Relaxed structures from a DFT study of W on N's site in free-standing monolayer h-BN

They can include metastable forms and reference structures, such as a clean host or a free molecule. Learned potentials proposed many of the starting structures, and made any amorphous part.

A slab (B81N80W, charge +2, net moment 1 μB), relaxed in r2SCAN+rVV10:
162
Lattice="22.4948 0 0 -11.2474 19.4811 0 0 0 16" pbc="T T F"
N 1.263 3.679 7.192
B 2.536 4.389 7.246
N 8.729 16.568 7.236
B 9.964 17.255 7.229
N 9.942 18.712 7.183
N 2.514 5.803 7.259
N 5.008 5.783 7.342
B 1.255 6.52 7.311
B 3.77 6.523 7.303
N 1.25 7.946 7.341
N 3.756 7.951 7.318
B 2.504 8.673 7.332
B 5.01 8.67 7.337
N 5.001 10.106 7.341
B 6.251 10.821 7.344
N 6.246 12.262 7.333
N 8.747 12.258 7.343
B 4.995 12.985 7.344
B 7.494 12.972 7.321
N 4.993 14.429 7.345
N 7.489 14.417 7.296
N 9.993 14.417 7.32
B 6.238 15.141 7.312
B 8.734 15.119 7.28
N 6.24 16.591 7.318
B 7.479 17.299 7.288
B 1.318 2.317 7.4
N 3.754 3.623 7.381
B -0.005 4.368 7.42
B 5.023 4.352 7.393
N 0 5.784 7.393
N 7.506 5.776 7.427
B 6.265 6.506 7.374
B 8.76 6.497 7.446
N 6.255 7.941 7.359
N 8.754 7.936 7.421
B -0.003 8.669 7.411
B 7.507 8.66 7.38
B 10.005 8.654 7.44
N -0.003 10.105 7.43
N 2.498 10.107 7.358
N 7.501 10.1 7.362
N 10.001 10.096 7.414
B 1.247 10.83 7.401
B 3.75 10.828 7.352
B 8.751 10.814 7.372
B 11.25 10.811 7.436
N 1.245 12.269 7.423
N 3.745 12.268 7.364
N 11.248 12.258 7.411
B 2.495 12.99 7.4
B 9.996 12.968 7.356
N 2.494 14.433 7.419
N 12.492 14.422 7.449
B 11.24 15.12 7.375
B 3.742 15.151 7.39
N 3.745 16.596 7.418
N 11.236 16.583 7.366
B 4.988 17.314 7.394
N 7.488 18.754 7.374
B 11.148 19.345 7.399
B 8.711 19.466 7.409
B 12.495 0.003 7.536
B 14.99 0.001 7.506
N 15.004 1.442 7.549
N 7.497 1.45 7.545
B 3.79 2.206 7.524
B 6.266 2.181 7.52
B 8.757 2.172 7.536
N 6.253 3.616 7.465
N 8.753 3.612 7.509
N 11.253 3.609 7.544
B 7.514 4.34 7.466
B 10.007 4.333 7.515
N 10.004 5.773 7.492
N 12.504 5.77 7.545
B -1.256 6.509 7.484
B 11.255 6.492 7.508
N -1.25 7.939 7.471
N 11.253 7.934 7.486
N 13.752 7.932 7.543
B -2.503 8.663 7.515
B 12.502 8.652 7.505
N -2.502 10.102 7.512
N 12.5 10.096 7.484
N 14.998 10.096 7.538
B -3.752 10.823 7.537
B -1.255 10.828 7.479
B 13.748 10.813 7.506
B 16.246 10.817 7.546
N -6.252 12.263 7.546
N -3.754 12.267 7.543
N -1.255 12.269 7.494
N 13.746 12.26 7.497
B -2.504 12.989 7.528
B -0.005 12.991 7.469
B 12.496 12.969 7.451
B 14.994 12.976 7.526
N -7.505 14.428 7.536
N -2.508 14.435 7.544
N -0.007 14.434 7.49
B 13.741 15.129 7.509
B -1.256 15.155 7.527
B 1.244 15.155 7.467
N -1.258 16.6 7.544
N 1.245 16.598 7.492
B -0.004 17.32 7.528
B 2.493 17.318 7.472
B 12.482 17.261 7.514
N -0.003 18.763 7.544
N 2.498 18.761 7.507
N 4.996 18.759 7.456
B -8.727 19.469 7.523
B 6.232 19.479 7.468
B 5.01 0.009 7.579
B 7.503 0.008 7.57
B 9.998 0.005 7.557
N 9.999 1.447 7.552
N 12.501 1.445 7.552
N 17.511 1.438 7.557
N 2.478 1.459 7.565
N 4.994 1.456 7.561
B 11.253 2.168 7.551
B 13.75 2.166 7.559
B 16.249 2.164 7.572
B 18.751 2.159 7.623
N 13.755 3.606 7.573
N 16.259 3.603 7.605
B -2.492 4.327 7.629
B 12.504 4.33 7.555
B 15.002 4.327 7.589
B 17.501 4.326 7.623
N -2.487 5.762 7.567
N 15.005 5.767 7.586
N 17.506 5.764 7.607
B -3.747 6.491 7.578
B 13.752 6.491 7.559
B 16.25 6.49 7.59
N -3.745 7.93 7.555
N 16.251 7.931 7.573
B -4.998 8.655 7.561
B 15 8.652 7.552
N -4.998 10.097 7.552
B -5.003 12.984 7.552
N -5.007 14.433 7.565
B -6.253 15.144 7.564
B -3.755 15.152 7.564
N -8.762 16.593 7.552
N -6.262 16.599 7.583
N -3.76 16.601 7.576
B -7.501 17.302 7.575
B -5.002 17.318 7.584
B -2.502 17.321 7.566
N -10.023 18.77 7.562
N -7.51 18.766 7.574
N -5.009 18.769 7.586
N -2.506 18.766 7.569
N 20.031 1.418 7.658
N -1.211 3.588 7.663
N 18.767 3.595 7.657
B -1.238 2.156 7.846
W 0.558 1.12 8.817

A slab (B81N80W, charge +2, net moment 3 μB), relaxed in r2SCAN+rVV10:
162
Lattice="22.4948 0 0 -11.2474 19.4811 0 0 0 16" pbc="T T F"
B 7.5 -0.002 6.95
B 14.998 0 6.915
N 7.501 1.44 6.92
N 10 1.44 6.87
N 12.5 1.441 6.876
N 14.999 1.442 6.937
B 8.751 2.162 6.88
B 11.25 2.164 6.867
B 13.749 2.163 6.909
N 6.251 3.605 6.926
N 8.75 3.605 6.864
N 11.25 3.605 6.868
N 13.749 3.606 6.924
B 7.502 4.329 6.879
B 10.002 4.326 6.86
B 12.498 4.327 6.896
N 5.001 5.77 6.934
N 7.5 5.77 6.863
N 10 5.77 6.86
N 12.499 5.77 6.906
B 6.253 6.492 6.882
B 8.75 6.491 6.856
B 11.25 6.493 6.883
N 3.751 7.935 6.938
N 6.25 7.935 6.868
N 8.75 7.934 6.857
N 11.25 7.934 6.893
B 5.001 8.656 6.889
B 7.501 8.658 6.857
B 10.002 8.655 6.877
B 12.498 8.655 6.93
N 2.5 10.097 6.936
N 5 10.099 6.875
N 7.501 10.099 6.861
N 10 10.099 6.893
N 12.499 10.098 6.948
B 3.75 10.821 6.893
B 6.252 10.82 6.864
B 8.749 10.819 6.882
B 11.25 10.82 6.933
N 1.251 12.262 6.925
N 3.751 12.263 6.878
N 6.251 12.263 6.868
N 8.751 12.263 6.904
B 0.002 12.986 6.938
B 2.502 12.984 6.891
B 5 12.984 6.87
B 7.501 12.984 6.893
N 0.002 14.428 6.915
N 2.502 14.428 6.878
N 5.002 14.428 6.874
N 7.502 14.428 6.92
B -1.247 15.148 6.931
B 1.25 15.148 6.887
B 6.253 15.148 6.905
B 3.752 15.151 6.873
N -1.249 16.592 6.913
N 1.252 16.593 6.876
N 3.754 16.594 6.879
N 6.254 16.594 6.936
B -2.5 17.313 6.937
B 0.002 17.315 6.885
B 2.503 17.314 6.875
B 5.001 17.314 6.915
N -2.499 18.757 6.917
N 0.002 18.757 6.874
N 2.503 18.758 6.879
N 5.003 18.759 6.943
B -1.247 19.477 6.883
B 1.25 19.478 6.873
B 17.493 -0.001 7.032
B 6.258 2.163 6.959
B 16.241 2.165 7.011
N 16.247 3.607 7.042
B 5.007 4.331 6.975
B 14.996 4.33 6.983
N 14.998 5.771 6.995
B 3.755 6.497 6.976
B 13.749 6.491 6.95
B 16.243 6.493 7.05
N 13.748 7.934 6.958
N 16.247 7.935 7.038
B 2.502 8.655 6.972
B 14.997 8.658 6.997
N -4.997 10.099 7.04
N 0.002 10.096 7.012
N 14.998 10.098 7.001
B -6.248 10.819 7.022
B -3.748 10.822 7.035
B -1.247 10.819 7.014
B 1.25 10.819 6.956
B 13.75 10.818 6.985
N -6.247 12.263 7.028
N -3.747 12.263 7.014
N -1.248 12.262 6.978
N 11.25 12.262 6.969
N 13.749 12.262 7.015
B -7.496 12.983 7.039
B -4.996 12.983 7.023
B -2.499 12.984 6.987
B 10.002 12.981 6.958
B 12.498 12.98 7.022
N -4.998 14.428 7.028
N -2.498 14.428 6.968
N 10.001 14.426 7.014
B 8.749 15.142 6.99
B -3.748 15.15 6.995
N -3.75 16.593 6.987
B -4.996 17.313 7.037
B 7.499 17.309 7.024
N -5 18.757 7.024
N 5.007 1.44 7.055
N 17.494 1.443 7.071
N 3.756 3.608 7.092
B 17.489 4.332 7.138
N 2.504 5.775 7.078
N 17.495 5.771 7.125
B 1.254 6.494 7.129
N -3.748 7.934 7.111
N -1.248 7.932 7.134
N 1.251 7.931 7.054
B -4.998 8.657 7.062
B -2.5 8.656 7.1
B 0.002 8.657 7.068
N -2.497 10.098 7.05
N -7.497 14.427 7.08
N 12.499 14.424 7.092
B -6.247 15.147 7.07
B 11.25 15.139 7.109
B 13.751 15.14 7.13
N -6.249 16.593 7.1
N 8.75 16.588 7.054
N 7.501 18.757 7.099
B -6.243 19.479 7.099
B 3.775 2.169 7.153
B 18.725 2.168 7.219
B 2.52 4.343 7.168
B -1.251 6.497 7.226
B 18.741 6.497 7.163
N -8.745 16.587 7.226
N 11.25 16.585 7.234
B -7.493 17.308 7.19
B 9.994 17.291 7.2
N -7.499 18.758 7.228
N 18.742 3.609 7.26
N -2.501 5.773 7.26
N 0.002 5.767 7.262
B 12.503 17.287 7.331
B 8.729 19.466 7.289
N 2.53 1.446 7.372
N 19.973 1.436 7.375
N 1.271 3.626 7.39
B 0.009 4.344 7.422
B 19.976 4.342 7.358
N 9.984 18.737 7.364
B -8.726 19.475 7.396
N -9.989 18.743 7.534
N -1.256 3.616 7.557
B 1.357 2.22 7.658
B 21.141 2.185 7.722
B 11.218 19.37 7.709
W 0.056 1.456 9.144

A slab (B81N80W, charge +2, net moment 5 μB), relaxed in r2SCAN+rVV10:
162
Lattice="22.4948 0 0 -11.2474 19.4811 0 0 0 16" pbc="T T F"
B 10.004 -0.002 6.833
N 9.999 1.443 6.835
N 12.497 1.444 6.846
B 11.247 2.167 6.834
N 11.244 3.609 6.83
N 13.741 3.61 6.849
B 9.996 4.33 6.845
B 12.491 4.331 6.83
N 9.993 5.774 6.848
N 12.492 5.775 6.822
N 14.99 5.776 6.847
B 11.242 6.498 6.831
B 13.742 6.497 6.823
N 11.243 7.939 6.835
N 13.742 7.94 6.813
N 16.241 7.94 6.834
B 12.491 8.661 6.823
B 14.992 8.663 6.814
B 17.493 8.66 6.847
N -4.999 10.101 6.822
N 12.494 10.105 6.833
N 14.994 10.104 6.808
B -3.748 10.821 6.833
B 13.745 10.824 6.824
B 16.244 10.822 6.809
N -6.247 12.265 6.81
N -3.746 12.263 6.817
N 13.746 12.268 6.843
B -7.497 12.985 6.833
B -4.994 12.983 6.81
B -2.496 12.983 6.828
N -4.994 14.427 6.816
N -2.494 14.427 6.819
B -6.243 15.145 6.846
B -3.743 15.149 6.817
B -1.243 15.148 6.832
N -3.743 16.592 6.826
N -1.244 16.592 6.828
B -2.493 17.313 6.826
B 0.006 17.316 6.843
N -2.494 18.757 6.834
N 0.004 18.759 6.838
B 7.507 -0.001 6.862
B 12.499 0 6.856
B 14.998 0.004 6.934
N 7.502 1.442 6.88
N 14.993 1.446 6.916
B 6.261 2.164 6.941
B 8.751 2.165 6.857
B 13.744 2.167 6.866
N 8.746 3.608 6.867
N 16.236 3.613 6.941
B 7.498 4.331 6.911
B 14.987 4.335 6.873
N 7.494 5.771 6.916
N 17.486 5.778 6.935
B 8.744 6.494 6.88
B 16.236 6.498 6.866
N -3.753 7.938 6.899
N 8.744 7.938 6.886
B -2.502 8.655 6.917
B 7.495 8.66 6.918
B 9.995 8.66 6.863
N -2.498 10.097 6.872
N 0.001 10.093 6.931
N 7.497 10.102 6.925
N 9.995 10.104 6.879
B -1.247 10.817 6.885
B 1.25 10.817 6.931
B 6.249 10.823 6.944
B 8.745 10.825 6.913
B 11.245 10.827 6.867
N -1.246 12.261 6.856
N 1.253 12.261 6.903
N 3.752 12.264 6.94
N 8.749 12.27 6.943
N 11.246 12.27 6.9
B 0.004 12.985 6.87
B 2.504 12.985 6.917
B 9.999 12.99 6.947
B 12.496 12.987 6.89
N -7.495 14.428 6.859
N 0.006 14.427 6.855
N 2.505 14.43 6.908
N 12.498 14.434 6.941
B -8.741 15.142 6.923
B 1.254 15.149 6.877
B 3.754 15.155 6.939
N -6.241 16.59 6.876
N 1.256 16.594 6.87
N 3.757 16.598 6.943
B -4.989 17.311 6.859
B 2.506 17.317 6.901
N -4.99 18.756 6.885
N 2.504 18.761 6.892
N 5.009 1.438 6.998
B 16.233 2.171 6.97
N 6.247 3.605 6.96
B 5.002 4.327 7.033
B 17.478 4.34 7
N 4.995 5.766 7.019
B 6.247 6.492 6.959
B 18.734 6.502 6.959
N -1.252 7.93 6.99
N 1.246 7.924 7.033
N 3.745 7.926 7.01
N 6.245 7.934 6.95
B -0.002 8.653 6.985
B 2.498 8.65 7.001
B 4.995 8.653 6.971
N 2.499 10.094 6.961
N 4.998 10.098 6.956
B 3.749 10.821 6.952
N 6.251 12.269 6.955
B 5.001 12.988 6.953
B 7.501 12.993 6.968
N 5.005 14.434 6.965
N 7.505 14.44 7.008
N 10.001 14.438 7.007
B 6.255 15.158 7.004
B 8.753 15.159 7.046
B 11.25 15.151 7.019
N -8.738 16.589 6.985
N 6.258 16.605 7.039
B -7.484 17.303 6.954
B 5.002 17.32 6.996
N -7.482 18.751 7.015
N 5.004 18.765 7.003
B -6.23 19.476 6.962
B 17.493 0.009 7.087
N 17.483 1.451 7.071
B 3.78 2.162 7.118
N 3.746 3.598 7.133
N 18.723 3.621 7.147
N -2.512 5.78 7.064
N 2.491 5.754 7.132
B -1.259 6.492 7.078
B 1.243 6.484 7.114
B 3.745 6.486 7.052
N 8.759 16.611 7.13
N 11.254 16.603 7.122
B -9.98 17.291 7.108
B 7.503 17.327 7.117
N 2.528 1.422 7.249
B 18.71 2.183 7.205
B 2.501 4.319 7.206
B 19.961 4.351 7.202
N -0.009 5.757 7.176
B 10.007 17.321 7.202
N -9.965 18.745 7.245
N 7.508 18.775 7.182
B -8.706 19.457 7.172
B -0.029 4.332 7.349
B 19.98 0.024 7.351
N 19.949 1.466 7.449
N -1.293 3.637 7.447
N 1.231 3.578 7.367
N 10.015 18.79 7.368
B 1.349 2.156 7.527
B -11.189 19.398 7.528
B 21.103 2.248 7.812
W 0.02 1.429 9.192

A slab (B81N80W, net moment 3 μB), relaxed in r2SCAN+rVV10:
162
Lattice="22.4948 0 0 -11.2474 19.4811 0 0 0 16" pbc="T T F"
B 9.997 0 6.805
B 12.499 0 6.804
N 9.997 1.443 6.804
N 12.498 1.443 6.803
B 8.747 2.164 6.831
B 11.248 2.164 6.794
B 13.748 2.164 6.83
N 8.747 3.607 6.819
N 11.248 3.607 6.785
N 13.748 3.607 6.819
B 9.997 4.328 6.79
B 12.498 4.328 6.79
N 7.497 5.771 6.829
N 9.997 5.772 6.776
N 12.498 5.772 6.776
N 14.998 5.772 6.829
B 8.747 6.493 6.79
B 11.248 6.493 6.767
B 13.748 6.493 6.79
N 6.248 7.936 6.819
N 8.748 7.936 6.776
N 11.248 7.937 6.761
N 13.748 7.936 6.777
N 16.247 7.936 6.819
B -4.998 8.657 6.83
B 4.998 8.657 6.83
B 7.498 8.658 6.79
B 9.998 8.658 6.768
B 12.498 8.658 6.768
B 14.998 8.658 6.79
N -4.998 10.101 6.804
N -2.498 10.099 6.825
N 0 10.098 6.837
N 2.499 10.099 6.825
N 4.999 10.101 6.804
N 7.498 10.101 6.786
N 9.998 10.102 6.777
N 12.497 10.102 6.777
N 14.997 10.101 6.786
B -6.248 10.823 6.795
B -3.748 10.822 6.805
B -1.249 10.821 6.815
B 1.25 10.821 6.815
B 3.749 10.822 6.804
B 6.248 10.823 6.795
B 8.748 10.824 6.791
B 11.248 10.824 6.791
B 13.747 10.824 6.791
N -6.249 12.267 6.805
N -3.749 12.266 6.793
N -1.25 12.265 6.787
N 1.25 12.265 6.787
N 3.75 12.266 6.792
N 6.249 12.266 6.804
N 8.748 12.267 6.82
N 11.248 12.267 6.831
N 13.747 12.267 6.821
B -7.498 12.989 6.832
B -4.999 12.988 6.806
B -2.499 12.987 6.787
B 0 12.987 6.781
B 2.5 12.987 6.787
B 5 12.988 6.805
B 7.499 12.989 6.831
N -5 14.432 6.827
N -2.5 14.431 6.788
N 0 14.43 6.773
N 2.501 14.431 6.787
N 5.001 14.432 6.826
B -3.75 15.153 6.817
B -1.25 15.152 6.781
B 1.25 15.152 6.781
B 3.751 15.153 6.815
N -3.751 16.596 6.839
N -1.25 16.595 6.788
N 1.251 16.596 6.787
N 3.752 16.596 6.837
B -2.501 17.317 6.817
B 0 17.317 6.787
B 2.501 17.317 6.815
N -2.501 18.76 6.827
N 0 18.76 6.792
N 2.502 18.76 6.825
B 7.495 0 6.878
B 15 0 6.876
N 7.497 1.443 6.879
N 14.998 1.443 6.877
B 6.248 2.164 6.948
B 16.247 2.164 6.946
N 6.248 3.608 6.929
N 16.247 3.608 6.928
B 7.497 4.328 6.855
B 14.998 4.328 6.855
N 4.999 5.772 6.928
N 17.496 5.772 6.928
B -3.749 6.493 6.947
B 3.749 6.493 6.946
B 6.247 6.492 6.854
B 16.248 6.493 6.855
N -3.748 7.935 6.877
N -1.249 7.933 6.931
N 1.249 7.933 6.931
N 3.749 7.935 6.877
B -2.498 8.655 6.876
B 0 8.655 6.9
B 2.498 8.655 6.875
B 9.998 12.989 6.856
B 12.497 12.989 6.857
N -7.499 14.431 6.88
N 7.499 14.432 6.878
N 9.998 14.431 6.93
N 12.497 14.431 6.931
B -8.748 15.152 6.949
B -6.25 15.154 6.879
B 6.251 15.154 6.876
B 8.748 15.152 6.948
N -6.251 16.598 6.935
N 6.252 16.598 6.932
B -5.001 17.318 6.903
B 5.002 17.318 6.9
N -5.002 18.761 6.934
N 5.003 18.761 6.932
B 4.997 0.001 7.041
B 17.499 0.001 7.039
N 5.002 1.444 7.049
N 17.493 1.444 7.047
B 4.999 4.329 6.994
B 17.496 4.329 6.994
N -2.501 5.775 7.047
N 2.502 5.774 7.046
B -1.249 6.491 7.038
B 1.249 6.491 7.038
B 11.248 15.152 6.996
N -8.747 16.592 7.05
N 8.747 16.592 7.048
B -7.5 17.318 7.041
B 7.5 17.318 7.039
N 3.755 3.611 7.139
N 18.74 3.611 7.139
N 0 5.768 7.134
N 11.248 16.588 7.141
N -7.501 18.761 7.137
N 7.502 18.762 7.135
B 3.759 2.165 7.192
B 18.736 2.165 7.191
B -2.505 4.337 7.191
B 2.505 4.337 7.19
B -9.993 17.308 7.193
B 9.994 17.308 7.192
B 0 4.336 7.35
N 2.527 1.447 7.424
N 19.968 1.447 7.424
N -1.267 3.63 7.423
N 1.267 3.629 7.423
N -9.987 18.734 7.425
N 9.988 18.734 7.424
B -8.742 19.478 7.352
B 8.742 19.478 7.351
B 1.345 2.22 7.79
B 21.15 2.22 7.79
B 11.247 19.371 7.791
W 0 1.444 9.239

A slab (B81N80W, net moment 1 μB), relaxed in r2SCAN+rVV10:
162
Lattice="22.4948 0 0 -11.2474 19.4811 0 0 0 16" pbc="T T F"
B 9.997 0 6.814
B 12.499 0 6.807
N 9.997 1.443 6.813
N 12.499 1.443 6.813
B 8.746 2.164 6.837
B 11.248 2.164 6.808
B 13.749 2.164 6.847
N 8.747 3.607 6.828
N 11.248 3.607 6.809
B 9.997 4.328 6.811
B 12.498 4.329 6.827
N 7.497 5.771 6.837
N 9.997 5.772 6.807
N 12.498 5.772 6.829
B 8.747 6.493 6.813
B 11.248 6.493 6.815
N 6.247 7.936 6.826
N 8.748 7.936 6.806
N 11.248 7.937 6.819
B 4.998 8.657 6.835
B 7.497 8.658 6.809
B 9.998 8.658 6.814
B 12.498 8.658 6.84
N 2.499 10.099 6.84
N 4.999 10.101 6.81
N 7.498 10.101 6.806
N 9.998 10.102 6.827
B 1.25 10.821 6.841
B 3.749 10.822 6.812
B 6.249 10.823 6.805
B 8.748 10.824 6.824
N -1.25 12.265 6.838
N 1.25 12.265 6.81
N 3.75 12.266 6.796
N 6.25 12.267 6.81
B -2.499 12.987 6.846
B 0 12.987 6.814
B 2.5 12.987 6.796
B 5 12.988 6.804
B 7.5 12.989 6.843
N -2.5 14.431 6.838
N 0 14.43 6.799
N 2.501 14.431 6.789
N 5.001 14.432 6.816
B -1.25 15.152 6.814
B 1.251 15.152 6.79
B 3.751 15.153 6.806
N -1.25 16.595 6.811
N 1.251 16.596 6.79
N 3.752 16.597 6.821
B -2.501 17.317 6.842
B 0 17.317 6.797
B 2.502 17.317 6.807
N -2.501 18.76 6.841
N 0 18.76 6.798
N 2.502 18.761 6.818
B 7.495 0 6.889
B 15 0.001 6.866
N 7.497 1.443 6.882
N 14.999 1.444 6.882
B 6.247 2.164 6.942
N 6.247 3.607 6.921
N 13.749 3.608 6.853
B 7.496 4.328 6.858
B 14.999 4.329 6.903
N 4.998 5.771 6.921
N 14.998 5.772 6.897
B 3.748 6.493 6.941
B 6.246 6.492 6.857
B 13.748 6.493 6.858
B 16.248 6.493 6.934
N 3.748 7.935 6.88
N 13.748 7.936 6.856
N 16.247 7.936 6.908
B -4.998 8.657 6.919
B -2.498 8.657 6.948
B 0 8.656 6.94
B 2.498 8.656 6.888
B 14.997 8.658 6.878
N -4.998 10.101 6.893
N -2.499 10.1 6.896
N 0 10.099 6.878
N 12.498 10.102 6.855
N 14.997 10.101 6.877
B -6.248 10.823 6.886
B -3.748 10.822 6.884
B -1.249 10.822 6.87
B 11.248 10.824 6.856
B 13.747 10.823 6.877
N -6.249 12.266 6.892
N -3.749 12.266 6.867
N 8.749 12.267 6.85
N 11.248 12.267 6.895
N 13.747 12.267 6.906
B -7.498 12.988 6.917
B -4.999 12.988 6.884
B 9.999 12.989 6.9
B 12.497 12.989 6.932
N -5 14.431 6.896
N 7.5 14.432 6.88
B -6.249 15.154 6.947
B -3.75 15.153 6.87
B 6.251 15.154 6.864
N -3.751 16.596 6.879
N 6.252 16.597 6.906
B -5.001 17.317 6.94
B 5.002 17.318 6.876
N 5.003 18.761 6.908
B 4.996 0 7.048
B 17.499 0.001 7.009
N 5 1.443 7.038
N 17.496 1.444 7.036
B 16.248 2.165 6.958
N 16.248 3.608 6.968
B 4.997 4.328 6.981
B 17.497 4.329 7.048
N 2.5 5.773 7.037
N 17.496 5.772 7.004
B -3.748 6.493 7.023
B 1.249 6.491 7.048
N -3.748 7.936 6.96
N -1.249 7.934 6.988
N 1.249 7.934 6.952
N -7.499 14.431 6.959
N 9.999 14.431 6.965
N 12.497 14.43 7.002
B -8.748 15.152 7.021
B 8.749 15.153 6.955
B 11.248 15.153 7.045
N -6.25 16.597 6.988
N 8.749 16.595 7.034
B 7.501 17.318 7.008
N -5.002 18.76 6.953
N 3.753 3.609 7.114
N -2.5 5.774 7.112
B -1.249 6.493 7.088
N -8.747 16.593 7.11
B -7.499 17.318 7.087
N 7.501 18.761 7.089
B 3.755 2.164 7.166
B 18.741 2.164 7.186
N 18.742 3.61 7.179
B -2.503 4.335 7.241
B 2.502 4.334 7.166
N 0 5.77 7.155
N 11.248 16.59 7.177
B -9.994 17.311 7.239
B 9.994 17.312 7.184
N -7.5 18.76 7.154
B 2.506 0 7.349
B 0.003 4.335 7.35
B 8.741 19.477 7.296
N 2.522 1.446 7.387
N 19.976 1.44 7.378
N 1.264 3.626 7.387
N -9.988 18.743 7.449
N 9.986 18.743 7.377
N -1.259 3.624 7.451
B 1.335 2.214 7.752
B 21.159 2.198 7.767
B 11.234 19.389 7.766
W 0.017 1.452 9.211

A slab (B81N80W, charge +1, net moment 2 μB), relaxed in r2SCAN+rVV10:
162
Lattice="22.4948 0 0 -11.2474 19.4811 0 0 0 16" pbc="T T F"
N 6.25 7.936 6.949
N 8.749 7.936 6.932
N 11.248 7.936 6.923
N 13.747 7.936 6.931
N 16.245 7.936 6.948
B -2.502 8.66 6.948
B 2.503 8.66 6.949
B 5.003 8.66 6.939
B 7.501 8.658 6.924
B 9.999 8.657 6.912
B 12.497 8.657 6.912
B 14.995 8.658 6.923
B 17.493 8.66 6.937
N -4.999 10.101 6.911
N -2.5 10.1 6.919
N 0 10.099 6.923
N 2.5 10.1 6.92
N 5 10.101 6.913
N 7.499 10.1 6.901
N 9.998 10.1 6.891
N 12.497 10.1 6.891
N 14.997 10.1 6.9
B -6.249 10.822 6.903
B -3.75 10.823 6.912
B -1.25 10.823 6.917
B 1.251 10.823 6.918
B 3.751 10.823 6.913
B 6.25 10.822 6.904
B 8.749 10.82 6.893
B 11.248 10.82 6.887
B 13.747 10.82 6.892
N -6.248 12.265 6.907
N -3.749 12.266 6.915
N -1.25 12.265 6.919
N 1.25 12.265 6.919
N 3.75 12.266 6.917
N 6.249 12.265 6.909
N 8.748 12.265 6.897
N 11.248 12.265 6.892
N 13.747 12.265 6.896
B -7.497 12.983 6.914
B -4.999 12.987 6.923
B -2.499 12.988 6.927
B 0 12.988 6.928
B 2.5 12.988 6.928
B 4.999 12.987 6.925
B 7.498 12.984 6.916
B 9.998 12.982 6.907
B 12.498 12.982 6.906
N 9.998 14.429 6.948
N 12.498 14.429 6.947
B 9.999 0.001 7.048
B 12.497 0.001 7.048
B 11.248 2.166 7.04
N 8.749 3.608 7.047
N 11.248 3.608 7.022
N 13.746 3.608 7.047
B 10 4.331 7.014
B 12.496 4.331 7.013
N 7.5 5.772 7.009
N 9.998 5.772 6.979
N 12.497 5.772 6.978
N 14.995 5.772 7.008
B 3.757 6.499 7.028
B 6.254 6.496 7
B 8.751 6.495 6.97
B 11.248 6.494 6.957
B 13.745 6.495 6.969
B 16.241 6.496 6.999
B 18.738 6.499 7.027
N -3.751 7.936 6.963
N -1.25 7.934 6.974
N 1.251 7.934 6.975
N 3.751 7.936 6.964
B 0 8.66 6.954
N -7.497 14.429 6.952
N -5 14.432 6.956
N -2.5 14.431 6.952
N 0 14.431 6.95
N 2.501 14.431 6.954
N 5 14.432 6.958
N 7.498 14.429 6.954
B -6.247 15.15 6.984
B 8.745 15.142 6.984
B 11.248 15.14 6.986
B 13.75 15.142 6.982
B -3.749 15.152 6.976
B -1.249 15.152 6.967
B 1.25 15.152 6.967
B 3.749 15.152 6.977
B 6.248 15.15 6.986
N -3.751 16.597 7.022
N -1.25 16.596 7
N 1.251 16.596 7
N 3.751 16.597 7.024
B -2.498 17.317 7.027
B 0 17.317 7.011
B 2.499 17.317 7.028
N 0 18.761 7.035
B 7.502 0.001 7.101
B 14.993 0.001 7.102
N 7.5 1.444 7.111
N 9.998 1.444 7.052
N 12.497 1.444 7.052
N 14.996 1.444 7.111
B 8.752 2.167 7.069
B 13.744 2.167 7.069
N 6.252 3.609 7.127
N 16.244 3.609 7.126
B 5.01 4.335 7.141
B 7.504 4.332 7.058
B 14.991 4.332 7.057
B 17.485 4.335 7.14
N -2.503 5.775 7.081
N 0 5.773 7.114
N 2.504 5.775 7.081
N 5.002 5.772 7.053
N 17.494 5.772 7.052
B -1.254 6.5 7.051
B 1.255 6.5 7.051
N -8.745 16.589 7.071
N -6.25 16.597 7.054
N 6.251 16.597 7.057
N 8.745 16.589 7.074
N 11.248 16.589 7.09
B -7.495 17.311 7.12
B -4.996 17.316 7.07
B 4.997 17.316 7.072
B 7.496 17.311 7.123
N -5 18.761 7.131
N -2.5 18.761 7.058
N 2.501 18.761 7.059
N 5.001 18.761 7.133
B 5.008 -0.001 7.216
B 17.488 0 7.218
B 6.259 2.169 7.161
B 16.237 2.169 7.16
B 2.517 4.348 7.215
B 19.978 4.348 7.214
B 9.992 17.289 7.155
B 12.504 17.289 7.153
N -7.5 18.761 7.246
N 7.501 18.761 7.249
N 5.004 1.445 7.252
N 17.492 1.445 7.252
B 3.775 2.175 7.348
B 18.72 2.175 7.347
N 3.755 3.611 7.256
N 18.74 3.611 7.255
B 0 4.355 7.285
N -1.257 3.631 7.358
N 1.258 3.631 7.357
N -9.988 18.733 7.358
N 9.989 18.733 7.36
B -8.735 19.465 7.397
B 8.735 19.466 7.4
N 2.512 1.443 7.535
N 19.983 1.443 7.536
B 11.248 19.361 7.624
B 1.324 2.245 7.692
B 21.172 2.245 7.694
W 0.003 1.381 9.113
